Relaxed surfaces of FeO2H (Pmn21)

Miller indices refer to the conventional cell with roughly a = 3.0 Å, b = 4.5 Å, c = 5.0 Å. A slab's termination, or an adsorbate's site, needn't be the most stable one. Unless it was free, the lattice is the bulk crystal's, which may come from another functional.

A (010) slab (6 Fe, 6 H and 12 O atoms), relaxed in r2SCAN+U:
24
Lattice="3.0107 0 0 0 4.9666 0 0 0 29.1178" pbc="T T F"
H 0 3.474 7.212
O 0 2.751 7.842
Fe 1.505 2.566 9.184
O 0 1.683 10.11
O 1.505 4.191 10.078
Fe 0 0.016 11.059
H 0 2.588 11.544
O 1.505 0.736 12.338
O 0 3.215 12.313
H 1.505 0.115 13.116
Fe 1.505 2.495 13.584
O 1.505 4.183 14.529
O 0 1.7 14.589
Fe 0 0.012 15.534
H 0 2.599 16.003
O 1.505 0.732 16.805
O 0 3.22 16.781
H 1.505 0.106 17.574
Fe 1.505 2.501 18.06
O 0 1.708 19.04
O 1.505 4.166 19.011
Fe 0 0.084 19.935
O 1.505 0.271 21.277
H 1.505 1.002 21.899
